Relaxed structures from a DFT study of a vacancy of Mo beside an adatom of H in free-standing monolayer 2H-MoTe2

They can include metastable forms and reference structures, such as a clean host or a free molecule. Learned potentials proposed many of the starting structures, and made any amorphous part.

A slab (HMo35Te72, charge +2, net moment 1 μB), relaxed in HSE06:
108
Lattice="21.0747 0 0 -10.5374 18.2512 0 0 0 20" pbc="T T F"
Te 10.57 2.032 7.536
Te 3.647 2.106 7.477
Te 7.091 2.05 7.531
Te 15.826 5.026 7.544
Te 1.802 5.068 7.481
Te 5.322 5.117 7.53
Te 8.822 5.092 7.533
Te 12.318 5.07 7.533
Te -3.518 8.066 7.531
Te -0.01 8.058 7.542
Te 3.514 8.107 7.534
Te 7.046 8.137 7.536
Te 10.551 8.129 7.533
Te 14.05 8.11 7.527
Te -1.791 11.135 7.532
Te 1.725 11.132 7.539
Te 5.236 11.136 7.546
Te -5.312 11.171 7.531
Te 12.265 11.19 7.543
Te -3.567 14.214 7.542
Te -0.036 14.181 7.539
Te -1.762 17.241 7.535
Te 1.725 17.219 7.546
Te -5.252 17.278 7.482
Te 0.192 1.861 7.586
Te 17.577 1.934 7.554
Te 14.062 2.003 7.565
Te -1.708 4.924 7.553
Te 8.765 11.174 7.564
Te 3.476 14.176 7.579
Te 6.962 14.161 7.589
Te -7.131 14.308 7.552
Te 10.462 14.251 7.553
Te 5.208 17.201 7.589
Te -8.833 17.484 7.585
Te 8.809 17.254 7.951
Mo 7.017 0.017 9.319
Mo 10.524 0.005 9.332
Mo 3.628 0.131 9.309
Mo 19.366 2.852 9.337
Mo 12.315 3.05 9.335
Mo 15.848 2.999 9.348
Mo 1.93 3.08 9.309
Mo 5.34 3.083 9.318
Mo 8.828 3.061 9.325
Mo 0.047 5.99 9.313
Mo 17.596 6.018 9.317
Mo 3.525 6.072 9.319
Mo 7.066 6.114 9.324
Mo 10.572 6.102 9.325
Mo 14.071 6.079 9.322
Mo -1.776 9.091 9.314
Mo 1.744 9.097 9.322
Mo 5.268 9.112 9.331
Mo 8.8 9.138 9.335
Mo 12.3 9.144 9.322
Mo 15.797 9.12 9.314
Mo -0.037 12.148 9.325
Mo 3.475 12.13 9.345
Mo -3.555 12.169 9.314
Mo 10.52 12.222 9.347
Mo 14.008 12.228 9.317
Mo -1.79 15.213 9.322
Mo 1.704 15.197 9.345
Mo -5.331 15.297 9.313
Mo 12.149 15.343 9.337
Mo 6.974 12.133 9.36
Mo 8.699 15.096 9.439
Mo 5.225 15.185 9.392
Mo 3.458 18.224 9.361
Mo 6.886 18.236 9.44
Te 0.17 1.832 11.013
Te -8.87 17.48 11.013
Te 7.083 2.049 11.111
Te 10.559 2.036 11.124
Te 14.049 2.025 11.131
Te 3.635 2.099 11.147
Te -1.704 4.95 11.086
Te 1.797 5.058 11.146
Te 5.317 5.111 11.111
Te 8.821 5.092 11.116
Te 12.319 5.082 11.12
Te 15.827 5.055 11.112
Te -3.517 8.07 11.098
Te -0.016 8.055 11.09
Te 3.505 8.095 11.113
Te 7.044 8.125 11.124
Te 10.561 8.125 11.12
Te 14.057 8.115 11.11
Te -1.8 11.13 11.102
Te 1.706 11.117 11.122
Te 5.22 11.108 11.143
Te -5.308 11.17 11.098
Te 8.777 11.151 11.131
Te 12.29 11.176 11.112
Te -3.573 14.211 11.089
Te -0.059 14.172 11.122
Te 3.437 14.153 11.143
Te -7.106 14.299 11.086
Te -1.777 17.239 11.113
Te 1.692 17.218 11.144
Te -5.264 17.278 11.145
Te 17.574 2.017 11.187
Te 6.921 14.096 11.201
Te 10.53 14.207 11.187
Te 5.131 17.198 11.203
Te 8.626 17.148 11.264
H 7.658 16.584 12.523

A slab (HMo35Te72, charge +1, net moment 2 μB), relaxed in HSE06:
108
Lattice="21.0747 0 0 -10.5374 18.2512 0 0 0 20" pbc="T T F"
Te 1.772 5.142 7.473
Te -7.051 14.24 7.549
Te -5.198 17.215 7.47
Te 7.056 2.025 7.558
Te 10.555 2.029 7.563
Te 14.052 2.01 7.592
Te 17.572 1.974 7.605
Te 3.556 2.055 7.572
Te -1.728 5.023 7.554
Te 15.816 5.04 7.588
Te 5.282 5.099 7.559
Te 8.792 5.076 7.569
Te 12.302 5.067 7.571
Te -3.52 8.092 7.566
Te -0.008 8.103 7.578
Te 3.518 8.127 7.565
Te 7.035 8.126 7.563
Te 10.54 8.119 7.57
Te 14.044 8.107 7.558
Te -1.766 11.148 7.557
Te 5.254 11.149 7.578
Te -5.289 11.155 7.565
Te 1.746 11.153 7.567
Te 8.766 11.163 7.59
Te 12.273 11.175 7.585
Te -3.524 14.193 7.576
Te -0.006 14.187 7.566
Te 3.505 14.191 7.607
Te 6.987 14.177 7.605
Te 10.494 14.228 7.601
Te -1.741 17.235 7.564
Te 1.746 17.228 7.579
Te 5.234 17.215 7.606
Te 0.113 1.954 7.707
Te -8.788 17.37 7.698
Te 8.845 17.274 7.953
Mo 5.321 3.072 9.337
Mo 1.831 3.237 9.331
Mo 0.025 6.04 9.347
Mo 3.493 6.092 9.346
Mo -1.775 9.124 9.349
Mo 15.791 9.117 9.35
Mo -3.523 12.152 9.348
Mo -5.296 15.253 9.343
Mo -6.821 18.218 9.326
Mo -3.516 18.231 9.345
Mo 10.537 0.008 9.36
Mo 8.803 3.037 9.351
Mo 12.298 3.041 9.366
Mo 15.814 3.009 9.385
Mo 19.291 3.036 9.379
Mo -3.481 6.056 9.354
Mo 7.032 6.105 9.351
Mo 10.548 6.089 9.356
Mo 14.056 6.087 9.357
Mo 1.756 9.128 9.353
Mo 5.276 9.122 9.36
Mo 8.783 9.129 9.365
Mo 12.3 9.128 9.356
Mo 3.494 12.148 9.373
Mo 6.994 12.148 9.387
Mo -7.033 12.208 9.351
Mo -0.015 12.159 9.356
Mo 10.513 12.189 9.382
Mo -1.755 15.209 9.352
Mo 1.729 15.204 9.373
Mo 5.255 15.201 9.417
Mo 12.274 15.187 9.372
Mo 3.48 18.235 9.389
Mo 8.698 15.101 9.462
Mo 6.89 18.232 9.464
Te -8.835 17.389 10.942
Te 0.107 1.91 10.951
Te 3.548 2.047 11.086
Te 7.044 2.026 11.131
Te 5.277 5.087 11.132
Te 8.787 5.073 11.136
Te 12.299 5.076 11.148
Te 15.815 5.069 11.141
Te -3.519 8.099 11.135
Te -0.01 8.1 11.121
Te 3.511 8.113 11.14
Te 10.546 8.113 11.147
Te 14.05 8.112 11.15
Te -1.773 11.145 11.144
Te -5.284 11.156 11.134
Te 12.297 11.161 11.139
Te -3.53 14.194 11.118
Te -1.758 17.235 11.139
Te 10.54 2.033 11.154
Te 14.034 2.027 11.168
Te 17.567 2.042 11.209
Te -1.723 5.056 11.16
Te 1.769 5.122 11.21
Te 7.031 8.112 11.154
Te 1.73 11.139 11.154
Te 5.238 11.122 11.168
Te 8.773 11.14 11.166
Te 6.947 14.113 11.235
Te -7.022 14.233 11.156
Te -0.027 14.18 11.154
Te 3.468 14.17 11.169
Te 10.554 14.191 11.205
Te -5.221 17.221 11.206
Te 1.713 17.227 11.168
Te 5.158 17.21 11.236
Te 8.669 17.171 11.27
H 7.692 16.615 12.53

A slab (HMo35Te72, charge -1, net moment 2 μB), relaxed in HSE06:
108
Lattice="21.0747 0 0 -10.5374 18.2512 0 0 0 20" pbc="T T F"
Te 3.557 2.046 7.539
Te -1.74 5.097 7.491
Te 1.756 5.125 7.492
Te 3.514 8.127 7.545
Te -7.003 14.205 7.535
Te -5.189 17.207 7.496
Te 5.179 17.183 7.541
Te 7.056 2.02 7.56
Te 10.554 2.026 7.563
Te 14.061 2.003 7.593
Te 15.827 5.049 7.587
Te 5.276 5.091 7.557
Te 8.796 5.076 7.56
Te 12.312 5.065 7.58
Te -3.52 8.104 7.575
Te -0.005 8.116 7.571
Te 7.036 8.128 7.556
Te 10.544 8.126 7.569
Te 14.049 8.111 7.561
Te -1.764 11.148 7.552
Te 5.249 11.148 7.563
Te -5.274 11.152 7.566
Te 1.739 11.152 7.556
Te 8.773 11.184 7.583
Te 12.287 11.181 7.582
Te -3.506 14.183 7.571
Te -0.011 14.18 7.56
Te 3.482 14.177 7.591
Te 6.962 14.185 7.577
Te 10.509 14.259 7.622
Te -1.738 17.226 7.555
Te 1.731 17.222 7.578
Te 0.036 1.941 7.72
Te 17.593 1.965 7.673
Te -8.741 17.312 7.679
Te 8.771 17.287 7.877
Mo 8.805 3.044 9.345
Mo 5.305 3.056 9.328
Mo 1.856 3.191 9.319
Mo -0.003 6.068 9.34
Mo 3.492 6.111 9.332
Mo 7.037 6.102 9.339
Mo -1.766 9.137 9.348
Mo 1.763 9.133 9.342
Mo 5.265 9.121 9.344
Mo -3.509 12.151 9.35
Mo -5.263 15.217 9.344
Mo -6.834 18.243 9.32
Mo -3.487 18.221 9.342
Mo 10.524 0 9.356
Mo 12.299 3.027 9.363
Mo 15.789 3.038 9.383
Mo -1.741 3.217 9.366
Mo -3.469 6.071 9.359
Mo 10.546 6.092 9.35
Mo 14.07 6.096 9.359
Mo 8.782 9.141 9.352
Mo 12.305 9.134 9.354
Mo 15.793 9.126 9.353
Mo 3.484 12.139 9.359
Mo -7.01 12.195 9.355
Mo -0.018 12.156 9.351
Mo 6.977 12.154 9.368
Mo 10.532 12.189 9.37
Mo 8.647 15.096 9.433
Mo -8.701 15.195 9.357
Mo -1.748 15.204 9.35
Mo 1.717 15.19 9.365
Mo 5.212 15.195 9.395
Mo 6.773 18.125 9.433
Mo 3.473 18.211 9.381
Te 0.071 1.91 10.892
Te -8.805 17.348 10.951
Te 3.551 2.042 11.104
Te 7.041 2.025 11.117
Te 10.537 2.029 11.146
Te 17.601 2.014 11.116
Te 5.27 5.083 11.108
Te 8.785 5.076 11.129
Te 12.303 5.073 11.134
Te 15.826 5.073 11.146
Te -3.515 8.112 11.132
Te 0.002 8.113 11.114
Te 3.511 8.114 11.131
Te 7.028 8.116 11.133
Te 10.542 8.122 11.134
Te 14.05 8.117 11.149
Te -1.765 11.146 11.146
Te 1.731 11.137 11.144
Te 5.237 11.122 11.149
Te -5.27 11.155 11.139
Te 8.772 11.163 11.143
Te 12.3 11.169 11.136
Te -3.51 14.187 11.125
Te -1.754 17.227 11.144
Te 14.041 2.013 11.16
Te -1.724 5.121 11.219
Te 1.765 5.112 11.166
Te 6.925 14.118 11.217
Te -6.99 14.21 11.169
Te -0.026 14.173 11.15
Te 3.454 14.155 11.155
Te 10.562 14.228 11.151
Te -5.215 17.219 11.178
Te 1.703 17.218 11.156
Te 8.659 17.192 11.171
Te 5.114 17.173 11.263
H 7.77 16.646 12.509

A slab (HMo35Te72, charge -2, net moment 1 μB), relaxed in HSE06:
108
Lattice="21.0747 0 0 -10.5374 18.2512 0 0 0 20" pbc="T T F"
Te 3.523 2.041 7.533
Te -1.741 5.081 7.527
Te 1.75 5.149 7.476
Te 5.264 5.094 7.544
Te 3.508 8.137 7.546
Te -7.013 14.205 7.532
Te -5.197 17.193 7.485
Te 7.043 2.01 7.552
Te 10.555 2.021 7.565
Te 14.073 2.004 7.606
Te 0.037 2.066 7.576
Te 15.831 5.044 7.597
Te 8.79 5.07 7.561
Te 12.311 5.06 7.582
Te -3.516 8.104 7.578
Te -0.01 8.128 7.567
Te 7.029 8.126 7.557
Te 10.541 8.123 7.578
Te 14.051 8.106 7.574
Te -5.274 11.149 7.576
Te -1.762 11.152 7.559
Te 1.741 11.16 7.559
Te 5.248 11.151 7.571
Te 8.77 11.179 7.6
Te 12.287 11.178 7.593
Te -3.508 14.182 7.577
Te -0.005 14.184 7.562
Te 3.493 14.186 7.599
Te 6.968 14.18 7.582
Te -1.737 17.223 7.556
Te 1.748 17.223 7.58
Te 5.236 17.194 7.588
Te 17.593 1.961 7.659
Te 10.498 14.246 7.663
Te -8.781 17.292 7.661
Te 8.885 17.282 7.928
Mo 8.795 3.033 9.339
Mo 5.292 3.058 9.308
Mo 1.817 3.22 9.3
Mo 0.008 6.092 9.338
Mo 3.489 6.12 9.327
Mo 7.025 6.097 9.334
Mo 1.756 9.142 9.344
Mo 5.261 9.121 9.347
Mo -5.27 15.214 9.346
Mo -6.852 18.228 9.286
Mo -3.499 18.212 9.336
Mo 12.298 3.027 9.366
Mo 15.811 3.033 9.395
Mo -1.745 3.156 9.369
Mo -3.481 6.084 9.369
Mo 10.543 6.083 9.352
Mo 14.065 6.084 9.366
Mo -1.765 9.14 9.353
Mo 8.771 9.129 9.359
Mo 12.306 9.129 9.362
Mo 15.802 9.12 9.36
Mo 3.483 12.145 9.365
Mo -7.006 12.189 9.364
Mo -3.506 12.15 9.355
Mo -0.013 12.162 9.354
Mo 6.969 12.155 9.381
Mo 10.532 12.163 9.39
Mo -8.681 15.144 9.387
Mo -1.743 15.203 9.35
Mo 1.723 15.194 9.369
Mo 5.229 15.183 9.409
Mo -0.006 18.247 9.356
Mo 3.484 18.21 9.387
Mo 8.62 15.088 9.462
Mo 6.865 18.164 9.458
Te 0.097 1.873 10.86
Te -8.841 17.338 10.958
Te 3.52 2.034 11.059
Te 7.017 2.019 11.104
Te 10.529 2.025 11.142
Te 5.257 5.073 11.098
Te 8.773 5.065 11.121
Te 12.298 5.067 11.14
Te -3.509 8.114 11.144
Te 0.001 8.119 11.122
Te 3.505 8.115 11.129
Te 7.017 8.104 11.134
Te 10.537 8.113 11.136
Te 1.731 11.142 11.148
Te -5.265 11.15 11.144
Te -1.761 11.15 11.149
Te 12.308 11.161 11.148
Te -3.511 14.193 11.124
Te -1.761 17.229 11.138
Te 14.046 2.012 11.16
Te 17.606 2.027 11.161
Te -1.716 5.105 11.188
Te 1.762 5.118 11.164
Te 15.827 5.072 11.154
Te 14.053 8.11 11.151
Te 5.229 11.117 11.155
Te 8.763 11.148 11.154
Te 6.915 14.103 11.248
Te -6.975 14.196 11.197
Te -0.023 14.178 11.153
Te 3.457 14.161 11.163
Te 10.553 14.207 11.166
Te -5.253 17.223 11.166
Te 1.712 17.22 11.16
Te 5.152 17.186 11.244
Te 8.695 17.169 11.231
H 7.738 16.626 12.524

A slab (HMo35Te72, charge +2, net moment 1 μB), relaxed in rev-vdW-DF2:
108
Lattice="21.2289 0 0 -10.6145 18.3848 0 0 0 20" pbc="T T F"
Te 3.651 2.108 7.446
Te 10.64 2.047 7.53
Te 7.128 2.06 7.53
Te -1.735 4.996 7.538
Te 1.802 5.108 7.478
Te 5.347 5.143 7.531
Te 8.876 5.125 7.528
Te 12.399 5.108 7.532
Te 15.933 5.069 7.546
Te -3.547 8.132 7.531
Te -0.009 8.127 7.544
Te 3.539 8.166 7.531
Te 7.092 8.191 7.53
Te 10.622 8.185 7.532
Te 14.149 8.169 7.523
Te -5.344 11.247 7.53
Te -1.796 11.219 7.529
Te 1.746 11.219 7.536
Te 5.284 11.222 7.545
Te 12.356 11.265 7.544
Te -3.579 14.313 7.542
Te -0.024 14.287 7.536
Te 10.552 14.347 7.55
Te -7.154 14.385 7.535
Te 1.747 17.35 7.545
Te -5.288 17.392 7.476
Te -1.771 17.367 7.53
Te 0.159 1.914 7.622
Te 14.159 2.023 7.56
Te 17.7 1.965 7.552
Te 8.832 11.251 7.559
Te 3.515 14.285 7.576
Te 7.027 14.273 7.582
Te 5.261 17.334 7.583
Te -8.877 17.568 7.623
Te 8.897 17.394 7.938
Mo 7.065 0.007 9.336
Mo 3.675 0.148 9.323
Mo 1.964 3.106 9.324
Mo 5.344 3.085 9.333
Mo 8.883 3.081 9.343
Mo 0.035 6.041 9.336
Mo 3.537 6.114 9.338
Mo 10.637 6.142 9.345
Mo 14.165 6.129 9.345
Mo 17.719 6.073 9.341
Mo 7.109 6.153 9.343
Mo -1.789 9.166 9.337
Mo 1.763 9.171 9.343
Mo 12.39 9.204 9.343
Mo 15.908 9.185 9.337
Mo -0.029 12.239 9.346
Mo -3.57 12.252 9.336
Mo 14.119 12.31 9.338
Mo -1.79 15.326 9.342
Mo -5.363 15.394 9.333
Mo 10.603 0.009 9.351
Mo 19.472 2.94 9.362
Mo 15.952 3.026 9.371
Mo 12.395 3.071 9.355
Mo 5.309 9.177 9.351
Mo 8.856 9.2 9.354
Mo 3.509 12.224 9.365
Mo 7.039 12.228 9.378
Mo 10.596 12.303 9.369
Mo 1.727 15.312 9.365
Mo 5.28 15.304 9.411
Mo 12.284 15.394 9.359
Mo 3.495 18.366 9.379
Mo 17.556 -0.002 9.457
Mo 8.775 15.205 9.456
Te 0.145 1.875 11.016
Te -8.914 17.573 11.014
Te 7.118 2.059 11.145
Te -1.729 5.023 11.15
Te 5.342 5.135 11.145
Te -3.546 8.138 11.145
Te -0.013 8.124 11.133
Te -5.34 11.247 11.143
Te -3.585 14.312 11.131
Te -7.128 14.377 11.146
Te 14.144 2.043 11.177
Te 17.694 2.042 11.236
Te 3.641 2.101 11.207
Te 10.627 2.051 11.168
Te 1.799 5.093 11.187
Te 8.873 5.123 11.159
Te 12.398 5.118 11.163
Te 15.932 5.098 11.156
Te 3.531 8.153 11.156
Te 7.09 8.178 11.168
Te 10.631 8.18 11.162
Te 14.155 8.174 11.159
Te -1.804 11.215 11.15
Te 1.729 11.204 11.166
Te 5.268 11.193 11.183
Te 8.842 11.229 11.176
Te 12.381 11.251 11.154
Te 6.989 14.208 11.244
Te -0.047 14.279 11.166
Te 3.476 14.263 11.184
Te 10.616 14.304 11.233
Te 1.713 17.35 11.184
Te 5.184 17.332 11.244
Te -5.302 17.396 11.185
Te -1.787 17.366 11.154
Te 8.725 17.293 11.284
H 7.733 16.722 12.554

A slab (HMo80Te162, charge +2, net moment 1 μB), relaxed in r2SCAN+rVV10:
243
Lattice="31.8562 0 0 -15.9281 27.5883 0 0 0 20" pbc="T T F"
Te 17.704 2.045 7.533
Te 21.238 2.039 7.546
Te 3.667 2.12 7.467
Te 7.145 2.072 7.528
Te 10.656 2.06 7.522
Te 14.176 2.051 7.528
Te -1.716 4.972 7.549
Te 1.823 5.108 7.488
Te 8.894 5.135 7.524
Te 12.418 5.124 7.527
Te 15.946 5.117 7.529
Te 19.479 5.109 7.533
Te 23.016 5.094 7.538
Te 5.366 5.153 7.529
Te -3.524 8.105 7.534
Te 0.013 8.117 7.544
Te 24.786 8.147 7.53
Te 3.564 8.173 7.527
Te 7.112 8.198 7.523
Te 10.647 8.192 7.528
Te 14.179 8.186 7.528
Te 17.712 8.18 7.528
Te 21.247 8.169 7.53
Te -5.307 11.207 7.531
Te -1.771 11.2 7.528
Te 1.77 11.216 7.525
Te 5.317 11.239 7.529
Te 15.94 11.249 7.528
Te 19.474 11.243 7.528
Te 23.01 11.231 7.528
Te 8.864 11.251 7.529
Te 12.404 11.251 7.529
Te -7.09 14.299 7.528
Te -3.552 14.285 7.528
Te -0.011 14.282 7.53
Te 3.531 14.291 7.53
Te 7.076 14.301 7.531
Te 10.623 14.309 7.533
Te 14.164 14.314 7.533
Te 17.698 14.315 7.53
Te 21.231 14.312 7.527
Te -8.876 17.389 7.53
Te -5.333 17.37 7.528
Te -1.79 17.359 7.529
Te 1.753 17.356 7.531
Te 5.295 17.358 7.536
Te 8.836 17.36 7.54
Te 12.384 17.373 7.545
Te 15.919 17.384 7.537
Te 19.449 17.392 7.529
Te -3.565 20.437 7.529
Te -0.021 20.428 7.531
Te 3.52 20.424 7.539
Te 7.058 20.423 7.548
Te -10.671 20.483 7.532
Te -7.114 20.455 7.527
Te -8.892 23.54 7.54
Te -5.33 23.513 7.524
Te -1.786 23.501 7.529
Te 1.752 23.495 7.536
Te 5.288 23.489 7.548
Te -12.48 23.615 7.544
Te -10.592 26.614 7.482
Te -7.068 26.588 7.525
Te -3.536 26.573 7.527
Te -0.005 26.566 7.53
Te 3.524 26.56 7.54
Te 0.18 1.896 7.617
Te 24.777 2.018 7.569
Te 28.332 1.954 7.565
Te 26.565 5.052 7.554
Te 10.589 20.416 7.555
Te 14.134 20.447 7.568
Te 17.657 20.478 7.551
Te 8.822 23.486 7.585
Te 12.33 23.468 7.595
Te 15.855 23.558 7.561
Te 10.561 26.534 7.596
Te 7.048 26.551 7.555
Te -14.193 26.793 7.604
Te 14.191 26.584 7.939
Mo 7.085 0.023 9.32
Mo 10.628 0.02 9.322
Mo 14.159 0.007 9.324
Mo 17.687 0.001 9.33
Mo 3.67 0.144 9.313
Mo 1.96 3.107 9.32
Mo 5.37 3.1 9.321
Mo 8.898 3.091 9.323
Mo 12.413 3.079 9.324
Mo 15.94 3.073 9.326
Mo 19.471 3.068 9.332
Mo 23.01 3.061 9.346
Mo 0.053 6.036 9.324
Mo -3.496 6.051 9.33
Mo 3.563 6.124 9.323
Mo 10.652 6.15 9.324
Mo 14.182 6.143 9.325
Mo 17.713 6.138 9.326
Mo 21.25 6.128 9.33
Mo 24.791 6.107 9.333
Mo 7.126 6.161 9.324
Mo -1.767 9.145 9.322
Mo 1.786 9.17 9.322
Mo 5.332 9.194 9.323
Mo 8.873 9.21 9.325
Mo 12.411 9.21 9.325
Mo 15.946 9.206 9.325
Mo 19.48 9.2 9.324
Mo 23.019 9.184 9.324
Mo 26.562 9.151 9.324
Mo -3.539 12.232 9.321
Mo -0.003 12.228 9.321
Mo 3.536 12.243 9.323
Mo 24.779 12.247 9.321
Mo 7.085 12.259 9.325
Mo 10.631 12.267 9.327
Mo 14.172 12.27 9.326
Mo 17.707 12.27 9.324
Mo 21.242 12.264 9.322
Mo -5.322 15.319 9.32
Mo -1.784 15.309 9.321
Mo 1.757 15.308 9.324
Mo 5.301 15.312 9.327
Mo 8.845 15.317 9.331
Mo 12.392 15.328 9.332
Mo 15.932 15.339 9.329
Mo 19.463 15.343 9.324
Mo 22.996 15.335 9.321
Mo -7.104 18.408 9.32
Mo -3.562 18.389 9.321
Mo -0.02 18.381 9.324
Mo 3.521 18.377 9.33
Mo 7.062 18.377 9.337
Mo 10.603 18.375 9.344
Mo 14.156 18.396 9.345
Mo 17.684 18.416 9.331
Mo 21.206 18.428 9.322
Mo 1.747 21.449 9.329
Mo 5.286 21.444 9.341
Mo -8.892 21.486 9.319
Mo -5.34 21.471 9.32
Mo -1.792 21.456 9.323
Mo 19.419 21.535 9.327
Mo -3.558 24.529 9.322
Mo -0.017 24.523 9.327
Mo 3.518 24.516 9.337
Mo -10.675 24.617 9.319
Mo -7.095 24.55 9.319
Mo 17.583 24.634 9.346
Mo 5.286 27.584 9.344
Mo 30.126 2.911 9.354
Mo 26.579 3.013 9.363
Mo 8.822 21.429 9.36
Mo 12.344 21.424 9.372
Mo 15.898 21.511 9.36
Mo 14.076 24.409 9.449
Mo 7.041 24.515 9.36
Mo 10.584 24.503 9.405
Mo 8.797 27.567 9.373
Mo 12.25 27.575 9.45
Te 0.163 1.871 11.018
Te -14.232 26.8 11.003
Te 17.698 2.047 11.126
Te 21.225 2.046 11.135
Te 7.143 2.07 11.116
Te 10.655 2.058 11.124
Te 14.173 2.051 11.121
Te -1.709 5.003 11.117
Te 5.365 5.15 11.118
Te 8.893 5.134 11.123
Te 12.418 5.124 11.121
Te 15.945 5.118 11.122
Te 19.475 5.115 11.125
Te 23.012 5.11 11.134
Te 26.563 5.086 11.128
Te -3.522 8.115 11.116
Te 0.015 8.121 11.101
Te 3.562 8.173 11.118
Te 7.11 8.197 11.125
Te 10.646 8.192 11.121
Te 14.179 8.186 11.121
Te 17.712 8.182 11.122
Te 21.246 8.176 11.122
Te 24.786 8.158 11.123
Te -5.306 11.211 11.112
Te -1.771 11.201 11.114
Te 1.768 11.216 11.118
Te 5.315 11.238 11.119
Te 8.863 11.249 11.122
Te 12.404 11.249 11.123
Te 15.942 11.248 11.122
Te 19.476 11.245 11.119
Te 23.011 11.234 11.117
Te -7.089 14.3 11.113
Te -3.553 14.285 11.113
Te -0.014 14.281 11.114
Te 3.528 14.288 11.119
Te 7.073 14.296 11.124
Te 10.622 14.303 11.126
Te 14.167 14.308 11.125
Te 17.703 14.312 11.121
Te 21.234 14.311 11.117
Te 8.829 17.347 11.134
Te -8.873 17.388 11.111
Te -5.333 17.37 11.113
Te -1.793 17.357 11.115
Te 1.747 17.353 11.12
Te 5.287 17.351 11.126
Te 12.384 17.358 11.135
Te 15.931 17.374 11.133
Te 19.458 17.387 11.121
Te -3.568 20.436 11.113
Te -0.027 20.425 11.12
Te 3.508 20.418 11.128
Te 7.041 20.408 11.144
Te -10.662 20.482 11.114
Te -7.114 20.455 11.112
Te 17.686 20.462 11.126
Te -8.889 23.541 11.097
Te -5.332 23.512 11.116
Te -1.792 23.5 11.118
Te 1.741 23.492 11.126
Te 5.266 23.482 11.144
Te -12.452 23.609 11.111
Te -7.07 26.587 11.115
Te -3.539 26.572 11.117
Te -0.012 26.566 11.124
Te 3.509 26.561 11.134
Te 24.76 2.04 11.152
Te 28.328 2.032 11.207
Te 3.663 2.112 11.17
Te 1.824 5.104 11.157
Te 10.574 20.386 11.161
Te 14.147 20.423 11.15
Te 12.292 23.402 11.219
Te 8.784 23.464 11.165
Te 15.925 23.516 11.203
Te 10.485 26.533 11.219
Te -10.599 26.615 11.152
Te 7.013 26.553 11.161
Te 14.019 26.486 11.269
H 13.044 25.925 12.533

A slab (HMo35Te72, charge +1, net moment 2 μB), relaxed in rev-vdW-DF2:
108
Lattice="21.2289 0 0 -10.6145 18.3848 0 0 0 20" pbc="T T F"
Te 3.625 2.094 7.493
Te 1.791 5.11 7.522
Te -5.303 17.383 7.525
Te 10.636 2.045 7.562
Te 14.167 2.028 7.595
Te 17.704 1.984 7.587
Te 7.115 2.054 7.564
Te -1.742 5.035 7.569
Te 5.336 5.135 7.566
Te 8.871 5.121 7.565
Te 12.401 5.108 7.569
Te 15.939 5.084 7.58
Te -3.544 8.145 7.572
Te -0.009 8.139 7.58
Te 3.537 8.167 7.566
Te 7.09 8.187 7.562
Te 10.625 8.183 7.569
Te 14.154 8.17 7.57
Te -5.334 11.244 7.572
Te -1.792 11.224 7.569
Te 1.746 11.222 7.566
Te 5.285 11.22 7.569
Te 8.84 11.251 7.599
Te 12.373 11.257 7.582
Te -3.575 14.31 7.58
Te -0.025 14.288 7.566
Te 3.515 14.285 7.601
Te 7.03 14.272 7.583
Te 10.57 14.329 7.586
Te -7.136 14.362 7.575
Te 5.261 17.332 7.58
Te -1.776 17.365 7.566
Te 1.746 17.351 7.569
Te 0.122 1.91 7.694
Te -8.931 17.544 7.704
Te 8.811 17.334 7.802
Mo 7.063 0.003 9.372
Mo 10.604 0.007 9.38
Mo 3.656 0.133 9.367
Mo 15.955 3.047 9.399
Mo 19.481 2.998 9.393
Mo 1.948 3.112 9.367
Mo 5.335 3.079 9.368
Mo 8.875 3.073 9.374
Mo 12.39 3.067 9.385
Mo -3.511 6.094 9.384
Mo 0.026 6.064 9.376
Mo 3.535 6.119 9.372
Mo 7.1 6.148 9.375
Mo 10.636 6.139 9.38
Mo 14.167 6.125 9.383
Mo -1.784 9.174 9.378
Mo 1.763 9.18 9.377
Mo 5.308 9.18 9.38
Mo 8.853 9.192 9.386
Mo 12.389 9.202 9.384
Mo 15.917 9.19 9.381
Mo -0.022 12.245 9.38
Mo 3.513 12.223 9.389
Mo 7.03 12.239 9.399
Mo -7.094 12.295 9.385
Mo -3.564 12.254 9.378
Mo 10.619 12.29 9.403
Mo -1.786 15.323 9.377
Mo 1.727 15.315 9.389
Mo 5.291 15.31 9.417
Mo -5.355 15.378 9.377
Mo 12.318 15.367 9.399
Mo 3.502 18.353 9.398
Mo 6.93 18.377 9.447
Mo 8.775 15.182 9.454
Te 0.127 1.891 11.044
Te -8.925 17.553 11.047
Te 10.625 2.046 11.197
Te 14.152 2.036 11.193
Te 17.704 2.03 11.239
Te 3.625 2.094 11.24
Te 7.109 2.054 11.178
Te -1.734 5.05 11.198
Te 1.794 5.103 11.22
Te 5.334 5.129 11.177
Te 8.866 5.118 11.187
Te 12.397 5.111 11.195
Te 15.936 5.101 11.196
Te -3.54 8.15 11.189
Te -0.007 8.138 11.173
Te 3.533 8.159 11.186
Te 7.085 8.176 11.198
Te 10.626 8.177 11.197
Te 14.157 8.171 11.195
Te -5.327 11.244 11.19
Te -1.793 11.223 11.187
Te 1.737 11.213 11.198
Te 5.273 11.201 11.209
Te 8.839 11.233 11.194
Te 12.388 11.244 11.199
Te -3.574 14.311 11.173
Te -0.037 14.285 11.197
Te 3.49 14.271 11.196
Te -7.114 14.359 11.198
Te 8.76 17.307 11.222
Te -5.307 17.39 11.218
Te -1.785 17.366 11.185
Te 1.723 17.351 11.207
Te 6.997 14.222 11.257
Te 10.611 14.304 11.252
Te 5.205 17.332 11.255
H 7.777 16.743 12.507
